Relaxed structures: RuNO2F6

In RuNO2F6 at 6 GPa, every Ru atom was replaced by Fe or Os. Each began in the structure of RuNO2F6, and the atoms and the lattice relaxed at 6 GPa within its symmetry.

RuNO2F6 (Cmmm), at 6 GPa, spin-polarized, relaxed in r2SCAN+D3(BJ) (our DFT code):
{"group": "Cmmm", "cell": {"a": 6.197, "b": 6.61, "c": 5.336}, "sites": [["F", "4g", 0.202, 0.5, 0], ["F", "8n", 0, 0.1948, 0.2516], ["N", "2c", 0, 0.5, 0.5], ["O", "4h", 0.1795, 0.5, 0.5], ["Ru", "2a", 0, 0, 0]]}

RuNO2F6 (Cmmm), at 6 GPa, spin-polarized, relaxed in rVV10 (our DFT code):
{"group": "Cmmm", "cell": {"a": 6.218, "b": 6.682, "c": 5.38}, "sites": [["F", "4g", 0.1987, 0.5, 0], ["F", "8n", 0, 0.1957, 0.2535], ["N", "2c", 0, 0.5, 0.5], ["O", "4h", 0.1815, 0.5, 0.5], ["Ru", "2a", 0, 0, 0]]}

RuNO2F6 (Cmmm), at 6 GPa, spin-polarized, relaxed in LDA (SIESTA):
{"group": "Cmmm", "cell": {"a": 6.026, "b": 6.491, "c": 5.247}, "sites": [["F", "4g", 0.1947, 0.5, 0], ["F", "8n", 0, 0.197, 0.2566], ["N", "2c", 0, 0.5, 0.5], ["O", "4h", 0.1902, 0.5, 0.5], ["Ru", "2a", 0, 0, 0]]}

FeNO2F6 (Cmmm), at 6 GPa, spin-polarized, relaxed in r2SCAN+D3(BJ) (our DFT code):
{"group": "Cmmm", "cell": {"a": 6.053, "b": 6.49, "c": 5.21}, "sites": [["F", "4g", 0.2141, 0.5, 0], ["F", "8n", 0, 0.1879, 0.2394], ["Fe", "2a", 0, 0, 0], ["N", "2c", 0, 0.5, 0.5], ["O", "4h", 0.1838, 0.5, 0.5]]}

FeNO2F6 (Cmmm), at 6 GPa, spin-polarized, relaxed in rVV10 (our DFT code):
{"group": "Cmmm", "cell": {"a": 6.06, "b": 6.562, "c": 5.259}, "sites": [["F", "4g", 0.2098, 0.5, 0], ["F", "8n", 0, 0.189, 0.2414], ["Fe", "2a", 0, 0, 0], ["N", "2c", 0, 0.5, 0.5], ["O", "4h", 0.1863, 0.5, 0.5]]}

FeNO2F6 (Cmmm), at 6 GPa, spin-polarized, relaxed in HSE06+D3(BJ) (our DFT code):
{"group": "Cmmm", "cell": {"a": 6.175, "b": 6.532, "c": 5.229}, "sites": [["F", "4g", 0.2212, 0.5, 0], ["F", "8n", 0, 0.1856, 0.2371], ["Fe", "2a", 0, 0, 0], ["N", "2c", 0, 0.5, 0.5], ["O", "4h", 0.1785, 0.5, 0.5]]}

FeNO2F6 (Cmmm), at 6 GPa, spin-polarized, relaxed in LDA (SIESTA):
{"group": "Cmmm", "cell": {"a": 5.854, "b": 6.378, "c": 5.114}, "sites": [["F", "4g", 0.2056, 0.5, 0], ["F", "8n", 0, 0.1904, 0.2442], ["Fe", "2a", 0, 0, 0], ["N", "2c", 0, 0.5, 0.5], ["O", "4h", 0.1957, 0.5, 0.5]]}

OsNO2F6 (Cmmm), at 6 GPa, spin-polarized, relaxed in r2SCAN+D3(BJ) (our DFT code):
{"group": "Cmmm", "cell": {"a": 6.241, "b": 6.613, "c": 5.372}, "sites": [["F", "4g", 0.2005, 0.5, 0], ["F", "8n", 0, 0.1956, 0.2541], ["N", "2c", 0, 0.5, 0.5], ["O", "4h", 0.1782, 0.5, 0.5], ["Os", "2a", 0, 0, 0]]}

OsNO2F6 (Cmmm), at 6 GPa, spin-polarized, relaxed in rVV10 (our DFT code):
{"group": "Cmmm", "cell": {"a": 6.265, "b": 6.685, "c": 5.416}, "sites": [["F", "4g", 0.1972, 0.5, 0], ["F", "8n", 0, 0.1964, 0.256], ["N", "2c", 0, 0.5, 0.5], ["O", "4h", 0.1802, 0.5, 0.5], ["Os", "2a", 0, 0, 0]]}

OsNO2F6 (Cmmm), at 6 GPa, spin-polarized, relaxed in HSE06+D3(BJ) (our DFT code):
{"group": "Cmmm", "cell": {"a": 6.325, "b": 6.648, "c": 5.388}, "sites": [["F", "4g", 0.2058, 0.5, 0], ["F", "8n", 0, 0.1939, 0.2515], ["N", "2c", 0, 0.5, 0.5], ["O", "4h", 0.1742, 0.5, 0.5], ["Os", "2a", 0, 0, 0]]}

OsNO2F6 (Cmmm), at 6 GPa, spin-polarized, relaxed in LDA (SIESTA):
{"group": "Cmmm", "cell": {"a": 6.077, "b": 6.492, "c": 5.285}, "sites": [["F", "4g", 0.1941, 0.5, 0], ["F", "8n", 0, 0.1973, 0.2587], ["N", "2c", 0, 0.5, 0.5], ["O", "4h", 0.1888, 0.5, 0.5], ["Os", "2a", 0, 0, 0]]}
